Relaxed structures from a DFT study of the aqueous cleavage of the Si-C bond of Si(CH2SiH3)(OH)2-CH2SiH3 (a cluster model of SiC or SiCO) by acid hydrolysis with H3O⁺; 3 further explicit waters

They can include metastable forms and fragments. Learned potentials proposed many of the starting structures.

The reactants' complex (2 C, 21 H, 6 O and 3 Si atoms, charge +1, singlet), relaxed in B3LYP-D4 in a continuum of water:
32
pbc="F F F"
O -0.883 0.018 0.117
Si 0.591 -0.118 0.853
O 1.65 0.636 -0.215
C 1.076 -1.898 1.047
Si -0.115 -3.018 1.963
C 0.539 0.824 2.444
Si -0.008 2.616 2.381
O -1.339 -1.739 -1.907
O 0.747 1.662 -2.429
O 0.236 -0.442 -3.76
O -1.521 2.239 -1.39
H -1.095 -0.636 -0.597
H 2.597 0.677 -0.009
H 2.051 -1.933 1.565
H 1.235 -2.323 0.039
H -1.408 -3.115 1.237
H 0.445 -4.389 2.091
H -0.389 -2.503 3.33
H 1.552 0.794 2.884
H -0.124 0.287 3.146
H -1.413 2.728 1.912
H 0.85 3.404 1.459
H 0.077 3.235 3.73
H -1.036 -2.633 -1.68
H -2.274 -1.844 -2.147
H 0.541 0.836 -3.022
H -0.161 2.005 -2.087
H 1.197 1.294 -1.599
H -0.367 -0.961 -3.172
H -0.263 -0.288 -4.578
H -1.433 1.518 -0.721
H -1.553 3.065 -0.883

The products' complex (2 C, 21 H, 6 O and 3 Si atoms, charge +1, singlet), relaxed in B3LYP-D4 in a continuum of water:
32
pbc="F F F"
O -0.742 1.223 -0.211
Si 0.135 1.059 1.151
O 0.752 -0.472 1.331
C -0.879 1.576 2.595
Si -2.49 0.663 2.917
C -0.233 -2.192 -1.758
Si -1.954 -2.041 -1.048
O 1.504 1.98 0.917
O 2.757 1.161 -1.288
O 2.912 -1.15 -0.29
O 0.56 1.158 -2.688
H -0.325 1.162 -1.1
H 0.149 -1.206 1.528
H -0.255 1.487 3.502
H -1.12 2.647 2.474
H -3.139 1.196 4.142
H -3.428 0.825 1.778
H -2.238 -0.788 3.113
H -0.273 -2.339 -2.85
H 0.349 -1.284 -1.549
H -2.737 -3.284 -1.292
H -1.909 -1.824 0.423
H -2.7 -0.912 -1.661
H 2.133 2.081 1.65
H 0.296 -3.05 -1.312
H 2.145 -1.06 0.325
H 2.392 1.621 -0.472
H 1.982 1.155 -1.944
H 2.89 0.171 -0.97
H 2.664 -1.859 -0.906
H 0.393 0.374 -3.236
H 0.41 1.922 -3.269

An intermediate (2 C, 21 H, 6 O and 3 Si atoms, charge +1, singlet), relaxed in B3LYP-D4 in a continuum of water:
32
pbc="F F F"
O 0.308 -1.095 -1.202
Si -0.284 -1.171 0.273
O -1.5 -0.243 0.71
C -0.281 -2.827 1.016
Si -1.576 -4.033 0.347
C 1.464 -0.121 1.458
Si 2.84 0.907 2.284
O -1.999 1.834 -2.877
O 0.65 1.125 -2.476
O -1.897 2.134 -0.21
O 0.805 2.74 -0.334
H 0.449 -0.238 -1.732
H 1.004 3.68 -0.466
H -0.443 -2.722 2.102
H 0.715 -3.276 0.863
H -2.939 -3.498 0.581
H -1.426 -5.329 1.051
H -1.378 -4.236 -1.109
H 1.996 -0.965 0.993
H 0.796 -0.403 2.285
H 3.534 0.055 3.277
H 2.22 2.073 2.951
H 3.787 1.352 1.238
H -1.061 1.538 -2.919
H -2.521 1.072 -3.172
H -2.069 2.064 -1.189
H 1.398 1.154 -3.094
H 0.842 1.789 -1.757
H -1.682 0.694 0.355
H -2.638 2.629 0.173
H -0.165 2.697 -0.174
H 1.049 0.618 0.752
